Relaxed structures from a DFT study of the fcc Cu(111) / about 15 Å of melt-quenched TaN / fcc Cu(111) junction

They can include metastable forms and reference structures, such as a clean host or a free molecule. Learned potentials proposed many of the starting structures, and made any amorphous part.

The stack (Cu140N48Ta48), relaxed in r2SCAN under constraints:
236
Lattice="8.7588 0 0 2.1897 8.8496 0 0 0 47" pbc="T T F"
Cu 2.92 0 6.5
Cu 7.299 0 6.5
Cu 0.73 1.264 6.5
Cu 5.109 1.264 6.5
Cu 2.92 2.528 6.5
Cu 7.299 2.528 6.5
Cu 5.109 3.793 6.5
Cu 9.489 3.793 6.5
Cu 2.92 5.057 6.5
Cu 7.299 5.057 6.5
Cu 5.109 6.321 6.5
Cu 9.489 6.321 6.5
Cu 2.92 7.585 6.5
Cu 7.299 7.585 6.5
Cu 1.46 0 8.564
Cu 5.839 0 8.564
Cu 3.65 1.264 8.564
Cu 8.029 1.264 8.564
Cu 1.46 2.528 8.564
Cu 5.839 2.528 8.564
Cu 3.65 3.793 8.564
Cu 8.029 3.793 8.564
Cu 1.46 5.057 8.564
Cu 5.839 5.057 8.564
Cu 3.65 6.321 8.564
Cu 8.029 6.321 8.564
Cu 5.839 7.585 8.564
Cu 10.219 7.585 8.564
Cu 0.004 0.005 10.625
Cu 4.387 0.006 10.585
Cu 2.18 1.278 10.587
Cu 6.588 1.277 10.615
Cu 4.382 2.545 10.617
Cu 8.762 2.546 10.641
Cu 2.17 3.815 10.618
Cu 4.377 5.057 10.625
Cu 2.175 6.329 10.631
Cu 6.569 6.314 10.64
Cu 4.365 7.571 10.603
Cu 8.77 7.586 10.611
Cu 6.569 3.8 10.66
Cu 8.743 5.061 10.659
Cu 2.903 0 12.564
Cu 5.138 1.271 12.622
Cu 2.88 2.555 12.624
Cu 7.339 7.602 12.637
Cu 0.733 1.248 12.691
Cu 7.324 2.532 12.731
Cu 5.101 3.818 12.724
Cu 9.472 3.798 12.746
Cu 2.916 5.08 12.678
Cu 5.102 6.321 12.689
Cu 9.461 6.313 12.725
Cu 2.892 7.573 12.712
Cu 9.488 8.848 12.688
Cu 7.275 5.051 12.81
Cu 3.622 1.276 14.528
Cu 5.915 7.693 14.575
Cu 5.855 2.584 14.727
Cu 3.589 3.757 14.736
Cu 8.077 1.162 14.789
Cu 1.409 2.458 14.819
Cu 1.502 5.061 14.763
Cu 10.155 7.563 14.797
Cu 3.722 8.797 14.755
Cu 5.816 0.107 14.875
Cu 5.78 5.189 14.945
Cu 3.628 6.343 14.852
Cu 7.978 6.365 14.865
Cu 8.035 3.808 14.951
Ta 4.351 1.704 16.883
Ta 5.281 7.29 16.958
Ta 7.455 2.093 17.083
Ta 1.028 3.935 17.124
Ta 2.482 8.334 17.087
Ta 3.998 4.655 17.185
Ta 8.582 7.773 17.169
N 5.697 3.345 17.315
Ta 7.022 5.024 17.508
N 8.971 5.748 17.622
N 2.826 2.969 17.654
N 3.18 0.317 17.798
N 3.61 6.726 17.969
N 5.86 0.861 18.091
N 6.881 7.075 18.231
Ta 1.54 1.456 18.469
Ta 1.813 6.148 18.819
Ta 5.641 2.796 19.408
Ta 7.514 0.499 19.508
Ta 6.474 8.809 19.486
N 6.728 4.641 19.561
Ta 4.75 5.526 19.683
Ta 2.809 3.66 19.757
N 3.848 1.852 20
Ta 8.619 3.497 20.009
N 0.534 1.388 20.239
N 8.337 8.063 20.336
N 9.159 5.466 20.571
Ta 7.347 6.334 20.601
Ta 3.619 8.244 20.625
N 2.905 5.808 20.703
N 5.458 7.309 20.664
N 6.938 2.111 20.919
N 4.693 3.989 21.213
Ta 9.994 7.21 21.441
N 1.494 3.368 21.531
Ta 2.783 1.622 21.721
Ta 8.567 1.554 22.242
N 4.623 0.746 22.504
Ta 5.57 2.638 22.518
Ta 3.238 4.742 22.555
Ta 8.946 4.671 22.637
N 7.148 6.027 22.571
Ta 5.652 7.622 22.816
N 9.764 8.78 22.931
N 7.511 3.357 23.291
N 4.384 6.078 23.331
N 3.324 2.784 23.384
N 10.202 6.227 23.371
Ta 8.394 7.54 23.734
Ta 2.851 7.942 23.671
N 0.552 1.473 24.208
Ta 6.203 4.963 24.172
Ta 4.276 1.102 24.542
N 4.877 8.505 24.466
N 5.545 2.882 24.676
Ta 1.899 3.063 24.893
N 7.826 6.007 25.134
Ta 7.535 2.463 25.279
N 5.892 0.079 25.366
Ta 9.94 5.74 25.485
N 2.93 4.643 25.818
N 2.522 7.394 25.822
Ta 6.352 7.447 25.768
Ta 1.52 0.488 25.978
N 5.497 5.484 26.095
N 9.027 3.74 26.173
N 3.216 1.845 26.295
Ta 4.48 3.42 26.482
N 8.424 1.131 26.68
Ta 9.428 8.333 26.733
Ta 7.455 4.947 26.878
Ta 3.789 6.243 26.932
N 6.509 3.05 27.045
N 4.794 8.081 27.15
N 9.155 6.349 27.491
Ta 9.239 2.579 27.925
Ta 3.842 0.683 28.043
N 5.87 0.13 28.159
N 4.241 4.281 28.397
N 1.995 1.495 28.84
N 10.629 8.373 28.778
N 6.774 5.08 28.915
N 3.475 6.59 28.879
Ta 7.477 7.071 28.87
Ta 5.931 3.06 28.963
N 1.349 4.233 28.993
Ta 10.254 6.309 29.311
N 7.887 2.284 29.417
Ta 2.971 3.13 29.645
N 5.749 7.856 29.596
Ta 3.751 8.462 29.677
Ta 7.099 0.441 29.799
N 4.575 1.796 29.754
Ta 5 5.72 29.796
Ta 8.308 4.261 30.018
Cu 8.616 6.82 31.44
Cu 6.362 8.027 31.579
Cu 4.254 1.755 31.785
Cu 8.595 1.808 31.947
Cu 4.206 4.344 31.897
Cu 2.006 5.579 31.925
Cu 2.028 8.131 31.876
Cu 6.445 3.077 31.988
Cu 2.012 0.58 32.066
Cu 2.016 3.067 32.08
Cu 6.466 5.525 32.057
Cu 4.162 6.874 32.058
Cu 6.369 0.434 32.207
Cu 8.654 4.335 32.395
Cu 7.193 6.916 33.927
Cu 4.897 0.552 34.043
Cu 4.931 3.062 34.007
Cu 4.988 8.122 34.041
Cu 0.576 0.527 34.078
Cu 2.791 1.808 34.08
Cu 7.148 1.823 34.084
Cu 2.766 4.36 34.081
Cu 4.954 5.593 34.073
Cu 2.77 6.869 34.09
Cu 9.38 8.112 34.115
Cu 9.365 3.021 34.206
Cu 7.11 4.345 34.203
Cu 9.371 5.671 34.165
Cu 3.501 0.54 36.15
Cu 5.678 1.808 36.124
Cu 3.493 3.074 36.144
Cu 5.705 6.864 36.111
Cu 3.519 8.123 36.139
Cu 7.875 8.139 36.114
Cu 7.881 0.555 36.151
Cu 1.326 1.783 36.17
Cu 7.871 3.069 36.189
Cu 1.312 4.348 36.176
Cu 5.659 4.328 36.161
Cu 3.502 5.604 36.155
Cu 7.871 5.628 36.154
Cu 10.082 6.885 36.191
Cu 2.038 0.552 38.21
Cu 6.418 0.552 38.21
Cu 4.228 1.817 38.21
Cu 8.607 1.817 38.21
Cu 2.038 3.081 38.21
Cu 6.418 3.081 38.21
Cu 4.228 4.345 38.21
Cu 8.607 4.345 38.21
Cu 2.038 5.609 38.21
Cu 6.418 5.609 38.21
Cu 4.228 6.873 38.21
Cu 8.607 6.873 38.21
Cu 2.038 8.138 38.21
Cu 6.418 8.138 38.21
Cu 0.578 0.552 40.275
Cu 4.958 0.552 40.275
Cu 2.768 1.817 40.275
Cu 7.148 1.817 40.275
Cu 4.958 3.081 40.275
Cu 9.337 3.081 40.275
Cu 2.768 4.345 40.275
Cu 7.148 4.345 40.275
Cu 4.958 5.609 40.275
Cu 9.337 5.609 40.275
Cu 2.768 6.873 40.275
Cu 7.148 6.873 40.275
Cu 4.958 8.138 40.275
Cu 9.337 8.138 40.275

The stack (Cu140N48Ta48), relaxed in r2SCAN under constraints:
236
Lattice="8.7588 0 0 2.1897 8.8496 0 0 0 47" pbc="T T F"
Cu 2.92 0 6.5
Cu 7.299 0 6.5
Cu 0.73 1.264 6.5
Cu 5.109 1.264 6.5
Cu 2.92 2.528 6.5
Cu 7.299 2.528 6.5
Cu 5.109 3.793 6.5
Cu 9.489 3.793 6.5
Cu 2.92 5.057 6.5
Cu 7.299 5.057 6.5
Cu 5.109 6.321 6.5
Cu 9.489 6.321 6.5
Cu 2.92 7.585 6.5
Cu 7.299 7.585 6.5
Cu 1.46 0 8.564
Cu 5.839 0 8.564
Cu 3.65 1.264 8.564
Cu 8.029 1.264 8.564
Cu 1.46 2.528 8.564
Cu 5.839 2.528 8.564
Cu 3.65 3.793 8.564
Cu 8.029 3.793 8.564
Cu 1.46 5.057 8.564
Cu 5.839 5.057 8.564
Cu 3.65 6.321 8.564
Cu 8.029 6.321 8.564
Cu 5.839 7.585 8.564
Cu 10.219 7.585 8.564
Cu 4.382 0.007 10.634
Cu 2.194 1.255 10.599
Cu 6.572 1.264 10.648
Cu 8.74 2.519 10.581
Cu 4.407 2.552 10.615
Cu 2.201 3.802 10.576
Cu 4.41 5.064 10.649
Cu 8.729 5.089 10.587
Cu 2.18 6.309 10.624
Cu 4.386 7.57 10.647
Cu 8.733 7.601 10.643
Cu 10.93 8.823 10.603
Cu 6.571 3.812 10.664
Cu 6.56 6.345 10.68
Cu 9.455 3.814 12.518
Cu 0.687 1.227 12.587
Cu 2.938 2.543 12.591
Cu 5.096 1.279 12.697
Cu 7.28 2.513 12.703
Cu 2.973 5.035 12.657
Cu 9.46 6.346 12.668
Cu 2.908 7.551 12.662
Cu 5.113 8.832 12.675
Cu 5.123 3.798 12.816
Cu 7.294 5.099 12.755
Cu 7.277 7.615 12.814
Cu 9.47 8.834 12.751
Cu 5.128 6.322 12.855
Cu 1.399 2.54 14.457
Cu 1.48 4.995 14.528
Cu 1.442 0.038 14.647
Cu 3.55 1.281 14.674
Cu 8.08 3.751 14.652
Cu 8.017 1.272 14.848
Cu 3.595 6.309 14.816
Cu 8.087 6.358 14.826
Cu 10.284 7.612 14.808
Cu 5.801 0.083 14.865
Cu 5.856 2.476 14.866
Cu 3.588 3.78 14.866
Cu 5.898 5.015 14.941
Cu 5.793 7.619 15.013
N 3.837 2.723 16.534
N 8.622 6.761 16.705
N 6.175 4.46 16.898
Ta 1.721 2.418 17.015
Ta 1.536 5.689 16.977
N 5.758 7.611 17.119
Ta 3.714 7.998 17.106
Ta 4.375 0.917 17.183
N 8.857 1.151 17.242
Ta 7.406 2.868 17.277
N 9.174 4.019 17.308
Ta 9.342 8.756 17.262
N 3.507 5.846 17.502
Ta 6.987 6.114 17.602
Ta 4.411 4.074 18.108
N 1.879 7.497 18.199
N 2.481 0.82 18.255
N 7.738 8.653 18.577
N 2.482 3.443 18.67
Ta 0.5 0.446 19.342
N 7.523 3.148 19.31
Ta 5.68 8.075 19.266
Ta 9.41 4.041 19.406
N 5.372 5.86 19.352
N 8.1 5.754 19.45
Ta 6.085 1.66 19.589
Ta 3.205 6.537 19.64
Ta 3.101 1.99 20.132
N 4.816 3.37 20.088
Ta 8.594 7.697 20.185
Ta 6.611 4.615 20.42
N 0.945 2.191 20.679
N 1.942 4.994 20.749
N 10.599 7.901 20.734
N 6.628 7.634 21.108
Ta 3.962 4.537 21.563
N 6.658 1.982 21.754
Ta 8.412 0.853 21.903
N 3.634 6.519 21.883
Ta 4.69 8.288 21.866
Ta 5.194 0.575 22.039
N 3.338 1.486 22.128
Ta 10.26 6.455 22.21
Ta 1.383 3.469 22.292
N 5.884 4.838 22.309
N 8.677 5.025 22.465
N 8.748 7.855 22.49
Ta 7.158 6.497 22.84
N 1.215 0.296 23.144
N 3.272 3.865 23.297
N 8.669 2.58 23.416
N 5.415 7.504 23.619
Ta 6.723 2.143 23.818
Ta 3.67 1.944 24.113
Ta 3.26 7.233 24.108
Ta 5.334 4.482 24.297
N 5.347 0.684 24.435
Ta 8.447 4.398 24.515
Ta 9.198 8.178 24.518
N 9.98 6.119 24.608
N 6.911 5.816 24.818
Ta 0.773 1.384 24.877
N 3.952 5.71 25.14
Ta 2.356 4.29 25.159
Ta 6.393 7.986 25.271
N 2.784 0.683 25.647
N 2.361 8.285 25.696
N 7.838 2.207 25.898
N 4.202 3.299 25.868
N 8.28 7.67 26.393
Ta 6.194 2.958 26.747
Ta 9.954 6.344 26.762
Ta 7.084 5.673 26.879
Ta 9.067 3.382 27.094
Ta 4.133 5.178 27.106
N 5.396 6.988 27.054
Ta 3.06 2.164 27.197
Ta 3.901 8.442 27.173
Ta 6.501 0.082 28.025
N 8.764 5.383 28.144
N 2.806 6.338 28.142
N 5.17 1.701 28.189
N 5.845 4.641 28.305
N 8.473 0.396 28.444
N 7.155 7.878 28.897
N 9.231 3.181 29.096
N 2.858 2.398 29.244
Ta 2.073 4.522 29.301
Ta 5.531 6.639 29.258
N 4.314 8.355 29.273
Ta 4.663 3.393 29.521
Ta 7.528 4.094 29.511
Ta 2.228 7.639 29.606
Ta 3.94 0.638 29.663
Ta 1.12 1.406 29.678
Ta 8.447 6.633 29.797
Cu 6.629 1.06 31.354
Cu 4.393 4.953 31.597
Cu 2.221 6.099 31.741
Cu 6.648 6.061 31.748
Cu 6.519 3.542 31.794
Cu 8.868 4.854 31.831
Cu 4.435 7.429 31.755
Cu 4.497 2.194 31.905
Cu 8.767 2.392 31.883
Cu 2.329 3.554 31.856
Cu 2.293 8.8 31.943
Cu 2.309 1.06 32.034
Cu 6.694 8.519 31.974
Cu 8.967 7.513 32.075
Cu 7.35 2.321 33.9
Cu 5.173 3.605 33.895
Cu 9.604 3.588 33.934
Cu 7.393 4.819 33.878
Cu 3.027 4.867 33.883
Cu 5.199 6.113 33.851
Cu 3.001 7.383 33.88
Cu 5.228 1.018 33.954
Cu 0.824 1.103 34.02
Cu 3.043 2.333 33.997
Cu 9.606 6.094 33.972
Cu 7.415 7.32 33.99
Cu 5.207 8.612 33.993
Cu 9.607 8.706 34.034
Cu 3.751 1.049 36.021
Cu 8.123 1.08 36.04
Cu 1.571 2.33 36.034
Cu 5.932 2.326 35.989
Cu 3.756 3.6 36.011
Cu 8.13 3.579 35.985
Cu 1.575 4.843 36.003
Cu 5.943 4.85 35.97
Cu 3.753 6.113 35.97
Cu 8.135 6.084 36.017
Cu 5.937 7.353 36.01
Cu 10.323 7.373 36.015
Cu 3.742 8.63 36.01
Cu 8.12 8.627 36.031
Cu 2.289 1.057 38.065
Cu 6.669 1.057 38.065
Cu 4.479 2.321 38.065
Cu 8.858 2.321 38.065
Cu 2.289 3.585 38.065
Cu 6.669 3.585 38.065
Cu 4.479 4.85 38.065
Cu 8.858 4.85 38.065
Cu 2.289 6.114 38.065
Cu 6.669 6.114 38.065
Cu 4.479 7.378 38.065
Cu 8.858 7.378 38.065
Cu 2.289 8.642 38.065
Cu 6.669 8.642 38.065
Cu 0.829 1.057 40.13
Cu 5.209 1.057 40.13
Cu 3.019 2.321 40.13
Cu 7.399 2.321 40.13
Cu 5.209 3.585 40.13
Cu 9.588 3.585 40.13
Cu 3.019 4.85 40.13
Cu 7.399 4.85 40.13
Cu 5.209 6.114 40.13
Cu 9.588 6.114 40.13
Cu 3.019 7.378 40.13
Cu 7.399 7.378 40.13
Cu 5.209 8.642 40.13
Cu 9.588 8.642 40.13

The stack (Cu140N48Ta48), relaxed in r2SCAN under constraints:
236
Lattice="8.7588 0 0 2.1897 8.8496 0 0 0 47" pbc="T T F"
Cu 2.92 0 6.5
Cu 7.299 0 6.5
Cu 0.73 1.264 6.5
Cu 5.109 1.264 6.5
Cu 2.92 2.528 6.5
Cu 7.299 2.528 6.5
Cu 5.109 3.793 6.5
Cu 9.489 3.793 6.5
Cu 2.92 5.057 6.5
Cu 7.299 5.057 6.5
Cu 5.109 6.321 6.5
Cu 9.489 6.321 6.5
Cu 2.92 7.585 6.5
Cu 7.299 7.585 6.5
Cu 1.46 0 8.564
Cu 5.839 0 8.564
Cu 3.65 1.264 8.564
Cu 8.029 1.264 8.564
Cu 1.46 2.528 8.564
Cu 5.839 2.528 8.564
Cu 3.65 3.793 8.564
Cu 8.029 3.793 8.564
Cu 1.46 5.057 8.564
Cu 5.839 5.057 8.564
Cu 3.65 6.321 8.564
Cu 8.029 6.321 8.564
Cu 5.839 7.585 8.564
Cu 10.219 7.585 8.564
Cu 8.742 0.046 10.64
Cu 6.556 1.273 10.65
Cu 4.353 2.498 10.614
Cu 2.183 3.778 10.635
Cu 6.578 3.791 10.621
Cu 4.359 5.038 10.564
Cu 8.805 5.064 10.635
Cu 2.187 6.331 10.637
Cu 6.61 6.317 10.568
Cu 4.356 7.622 10.557
Cu 6.573 8.837 10.636
Cu 2.163 1.286 10.653
Cu 8.751 2.545 10.692
Cu 8.785 7.598 10.663
Cu 5.106 6.344 12.451
Cu 5.061 3.754 12.59
Cu 7.385 5.062 12.623
Cu 2.903 7.645 12.641
Cu 2.872 0.02 12.66
Cu 5.066 1.237 12.725
Cu 2.886 5.026 12.656
Cu 7.333 7.549 12.683
Cu 7.301 0.044 12.759
Cu 0.715 1.27 12.845
Cu 2.9 2.516 12.775
Cu 7.286 2.526 12.768
Cu 9.511 3.798 12.798
Cu 9.511 6.34 12.827
Cu 5.837 5.106 14.379
Cu 3.701 6.321 14.459
Cu 5.79 7.547 14.536
Cu 5.741 2.551 14.691
Cu 3.59 3.866 14.815
Cu 8.011 3.857 14.81
Cu 10.262 7.672 14.842
Cu 8.005 8.819 14.777
Cu 3.557 1.231 14.907
Cu 1.484 2.558 14.891
Cu 8.013 1.248 14.996
Cu 1.446 5.163 14.995
Cu 7.934 6.335 15.034
Cu 3.692 8.761 15.035
N 8.461 2.493 16.584
N 5.594 2.852 16.571
Ta 5.8 4.865 16.829
Ta 3.316 6.585 16.918
Ta 6.226 8.086 16.942
N 1.531 5.754 17.043
N 7.628 6.437 17.079
N 3.826 4.532 17.231
Ta 0.98 1.082 17.35
Ta 9.304 7.733 17.403
N 5.577 0.403 17.475
Ta 3.859 2.46 17.5
Ta 8.949 4.299 17.468
Ta 6.875 1.946 17.865
N 5.237 6.541 17.961
N 1.764 2.931 18.092
N 2.621 8.078 18.22
N 2.987 0.574 18.339
N 6.994 4.145 18.387
Ta 2.598 4.717 19.003
Ta 7.123 6.192 19.107
N 9.395 5.089 19.336
Ta 4.825 0.423 19.489
Ta 4.351 7.598 19.485
N 8.559 7.706 19.515
N 3.948 2.87 19.601
Ta 8.19 0.121 19.812
N 6.574 1.536 19.944
Ta 2.073 1.929 20.002
Ta 6.535 3.606 20.415
N 3.639 5.669 20.468
N 1.406 0.26 21.037
Ta 9.179 4.147 21.124
N 7.356 5.388 21.188
Ta 8.22 7.226 21.504
Ta 3.724 3.498 21.62
Ta 5.378 5.769 21.741
Ta 2.737 7.172 21.703
N 7.791 2.806 21.988
Ta 5.513 8.554 21.973
N 9.988 8.743 21.952
Ta 6.298 1.34 22.08
N 9.815 6.02 22.135
N 4.211 1.61 22.156
N 1.753 2.933 22.179
Ta 0.592 1.309 23.074
N 3.583 5.061 23.107
N 7.827 8.443 23.25
Ta 7.361 4.1 23.597
Ta 1.545 4.624 23.697
N 2.269 0.539 23.932
N 5.851 5.482 23.919
Ta 9.767 7.617 23.893
Ta 4.233 7.009 23.969
Ta 4.262 1.339 24.192
N 6.029 2.533 24.157
N 9.134 2.974 24.463
N 8.65 5.692 24.527
Ta 7.054 7.051 24.501
N 8.045 0.602 24.611
Ta 4.467 4.112 24.902
N 3.119 7.642 25.501
N 2.327 4.824 25.621
N 6.619 8.726 25.551
Ta 7.534 2.307 25.744
N 3.434 2.202 25.931
Ta 2.485 0.108 26.185
Ta 1.593 3.155 26.57
Ta 9.146 5.876 26.569
Ta 10.416 8.513 26.666
N 0.761 1.271 26.773
Ta 3.512 6.117 26.77
N 8.414 3.863 27.008
N 6.528 0.867 27.101
N 4.511 4.289 27.074
N 5.405 6.935 27.062
Ta 7.297 7.937 27.28
Ta 4.986 2.264 27.377
Ta 6.578 4.79 27.391
N 3.245 0.423 28.243
N 9.086 7.393 28.219
N 2.21 2.921 28.521
Ta 1.135 0.936 28.835
Ta 9.232 3.9 29.112
Ta 3.882 4.539 29.085
Ta 5.099 7.317 29.111
Ta 7.049 0.431 29.258
Ta 2.102 6.801 29.287
N 5.475 1.583 29.381
N 8.204 2.083 29.424
N 5.825 5.319 29.373
Ta 7.734 6.287 29.61
Ta 3.609 1.928 29.825
Ta 6.48 3.336 29.855
N 3.425 8.113 30.099
N 9.535 5.549 30.255
Cu 2.048 0.441 31.596
Cu 8.46 1.848 31.552
Cu 6.445 7.966 31.552
Cu 4.094 6.67 31.696
Cu 10.729 8.157 31.729
Cu 1.939 2.867 31.835
Cu 4.15 4.032 31.772
Cu 8.43 4.338 31.806
Cu 2.042 5.337 31.766
Cu 6.371 0.471 31.943
Cu 6.278 5.504 31.857
Cu 8.665 6.882 31.954
Cu 4.166 1.577 32.235
Cu 6.296 2.958 32.264
Cu 4.918 8.032 33.748
Cu 0.524 0.466 33.789
Cu 9.207 2.983 33.837
Cu 2.7 6.764 33.811
Cu 2.674 4.202 33.907
Cu 4.847 5.492 33.862
Cu 9.301 5.496 33.934
Cu 7.101 6.771 33.884
Cu 2.624 1.686 34.015
Cu 7.119 1.66 34.045
Cu 7.082 4.307 34.031
Cu 9.335 8.021 33.986
Cu 4.94 0.371 34.063
Cu 4.835 2.975 34.123
Cu 5.614 6.766 35.941
Cu 3.433 8.016 35.917
Cu 3.409 0.417 36.011
Cu 7.827 0.41 36.029
Cu 1.19 1.694 35.991
Cu 3.381 2.956 36.048
Cu 7.799 2.973 36.022
Cu 1.221 4.212 35.983
Cu 5.608 4.263 36.038
Cu 3.421 5.492 35.967
Cu 7.82 5.511 36.025
Cu 10.029 6.74 36.008
Cu 7.826 7.989 36.036
Cu 5.617 1.689 36.062
Cu 1.961 0.434 38.068
Cu 6.341 0.434 38.068
Cu 4.151 1.698 38.068
Cu 8.53 1.698 38.068
Cu 1.961 2.962 38.068
Cu 6.341 2.962 38.068
Cu 4.151 4.227 38.068
Cu 8.53 4.227 38.068
Cu 1.961 5.491 38.068
Cu 6.341 5.491 38.068
Cu 4.151 6.755 38.068
Cu 8.53 6.755 38.068
Cu 6.341 8.019 38.068
Cu 10.72 8.019 38.068
Cu 0.501 0.434 40.132
Cu 4.881 0.434 40.132
Cu 2.691 1.698 40.132
Cu 7.071 1.698 40.132
Cu 4.881 2.962 40.132
Cu 9.26 2.962 40.132
Cu 2.691 4.227 40.132
Cu 7.071 4.227 40.132
Cu 4.881 5.491 40.132
Cu 9.26 5.491 40.132
Cu 2.691 6.755 40.132
Cu 7.071 6.755 40.132
Cu 4.881 8.019 40.132
Cu 9.26 8.019 40.132

One of the parted halves (Cu84N48Ta48), relaxed in r2SCAN with the first 28 atoms held:
180
Lattice="8.7588 0 0 2.1897 8.8496 0 0 0 47" pbc="T T F"
Cu 2.92 0 6.5
Cu 7.299 0 6.5
Cu 0.73 1.264 6.5
Cu 5.109 1.264 6.5
Cu 2.92 2.528 6.5
Cu 7.299 2.528 6.5
Cu 5.109 3.793 6.5
Cu 9.489 3.793 6.5
Cu 2.92 5.057 6.5
Cu 7.299 5.057 6.5
Cu 5.109 6.321 6.5
Cu 9.489 6.321 6.5
Cu 2.92 7.585 6.5
Cu 7.299 7.585 6.5
Cu 1.46 0 8.564
Cu 5.839 0 8.564
Cu 3.65 1.264 8.564
Cu 8.029 1.264 8.564
Cu 1.46 2.528 8.564
Cu 5.839 2.528 8.564
Cu 3.65 3.793 8.564
Cu 8.029 3.793 8.564
Cu 1.46 5.057 8.564
Cu 5.839 5.057 8.564
Cu 3.65 6.321 8.564
Cu 8.029 6.321 8.564
Cu 5.839 7.585 8.564
Cu 10.219 7.585 8.564
Cu 0.004 0.002 10.623
Cu 4.387 0.004 10.586
Cu 2.182 1.275 10.586
Cu 6.589 1.275 10.614
Cu 4.383 2.543 10.616
Cu 8.762 2.544 10.641
Cu 2.17 3.813 10.618
Cu 4.378 5.056 10.628
Cu 2.175 6.328 10.632
Cu 6.568 6.312 10.641
Cu 4.365 7.569 10.605
Cu 8.769 7.584 10.611
Cu 6.569 3.798 10.66
Cu 8.742 5.059 10.658
Cu 5.141 1.269 12.621
Cu 2.882 2.552 12.619
Cu 7.338 7.6 12.642
Cu 5.095 8.844 12.568
Cu 0.737 1.244 12.685
Cu 7.323 2.528 12.733
Cu 5.1 3.815 12.726
Cu 9.471 3.796 12.746
Cu 2.914 5.078 12.681
Cu 5.103 6.32 12.697
Cu 9.46 6.307 12.722
Cu 2.893 7.571 12.712
Cu 9.488 8.844 12.682
Cu 7.274 5.044 12.808
Cu 3.627 1.276 14.522
Cu 5.921 7.695 14.592
Cu 5.85 2.583 14.732
Cu 3.586 3.754 14.733
Cu 8.088 1.155 14.778
Cu 1.416 2.457 14.803
Cu 1.496 5.054 14.775
Cu 10.148 7.555 14.785
Cu 3.726 8.794 14.761
Cu 5.827 0.107 14.876
Cu 5.777 5.184 14.949
Cu 3.624 6.339 14.855
Cu 7.975 6.35 14.855
Cu 8.032 3.79 14.954
Ta 4.347 1.658 16.885
Ta 5.261 7.253 16.964
Ta 7.443 2.047 17.077
Ta 1.021 3.887 17.129
Ta 2.465 8.27 17.076
Ta 3.988 4.611 17.186
Ta 8.57 7.72 17.161
N 5.686 3.299 17.318
Ta 7.011 4.979 17.506
N 8.961 5.698 17.631
N 2.823 2.92 17.662
N 3.174 0.278 17.807
N 3.598 6.677 17.984
N 5.853 0.811 18.086
N 6.869 7.029 18.217
Ta 1.522 1.4 18.453
Ta 1.8 6.099 18.829
Ta 5.645 2.756 19.416
Ta 7.498 0.443 19.499
Ta 6.471 8.756 19.483
N 6.721 4.601 19.561
Ta 4.736 5.48 19.686
Ta 2.805 3.597 19.758
N 3.89 1.799 20.03
Ta 8.612 3.447 19.997
N 0.502 1.336 20.209
N 8.318 8.014 20.346
N 9.148 5.412 20.583
Ta 7.333 6.283 20.62
Ta 3.618 8.226 20.649
N 2.888 5.742 20.705
N 5.446 7.266 20.668
N 6.933 2.066 20.926
N 4.697 3.95 21.228
Ta 9.984 7.164 21.442
N 1.466 3.288 21.534
Ta 2.82 1.589 21.738
Ta 8.576 1.526 22.224
Ta 5.572 2.6 22.544
N 4.661 0.698 22.568
Ta 3.237 4.724 22.553
N 7.148 6.012 22.585
Ta 8.969 4.627 22.652
Ta 5.65 7.611 22.82
N 9.768 8.75 22.925
N 7.501 3.341 23.282
N 4.393 6.045 23.338
N 3.333 2.757 23.383
N 10.187 6.212 23.38
Ta 8.378 7.536 23.739
Ta 2.837 7.908 23.653
N 0.542 1.468 24.205
Ta 6.199 4.958 24.179
N 4.858 8.481 24.457
Ta 4.253 1.093 24.598
N 5.547 2.867 24.687
Ta 1.887 3.086 24.848
N 7.815 5.995 25.146
Ta 7.552 2.462 25.283
N 5.916 0.066 25.372
Ta 9.918 5.735 25.5
N 2.925 4.65 25.779
N 2.491 7.382 25.828
Ta 6.352 7.448 25.791
Ta 1.509 0.457 25.946
N 5.485 5.461 26.097
N 9.021 3.717 26.224
N 3.06 1.887 26.291
Ta 4.457 3.404 26.463
N 8.445 1.126 26.688
Ta 9.41 8.337 26.778
Ta 7.43 4.942 26.884
Ta 3.771 6.229 26.931
N 6.517 3.05 27.058
N 4.757 8.055 27.122
N 9.128 6.343 27.51
Ta 3.791 0.689 27.98
Ta 9.159 2.531 28.049
N 5.844 0.141 28.174
N 4.192 4.269 28.39
N 1.936 1.484 28.837
N 10.581 8.39 28.83
N 3.453 6.604 28.873
Ta 7.436 7.065 28.863
Ta 5.887 3.017 28.959
N 1.183 4.207 29.025
N 6.789 5.027 28.966
Ta 10.229 6.265 29.304
N 7.809 2.273 29.477
N 5.699 7.828 29.536
N 4.476 1.79 29.65
Ta 2.919 3.182 29.654
Ta 3.718 8.445 29.709
Ta 4.974 5.7 29.807
Ta 7.014 0.353 29.902
Ta 8.235 4.257 30.248
Cu 8.634 6.772 31.386
Cu 6.41 7.982 31.419
Cu 4.219 1.662 31.63
Cu 2.026 5.396 31.732
Cu 4.262 4.222 31.787
Cu 2.029 8.039 31.77
Cu 8.593 1.71 31.859
Cu 6.439 2.953 31.983
Cu 6.506 5.486 32.042
Cu 4.182 6.786 32.023
Cu 2.057 0.454 32.082
Cu 2.054 2.928 32.106
Cu 6.271 0.377 32.296
Cu 8.687 4.192 32.626
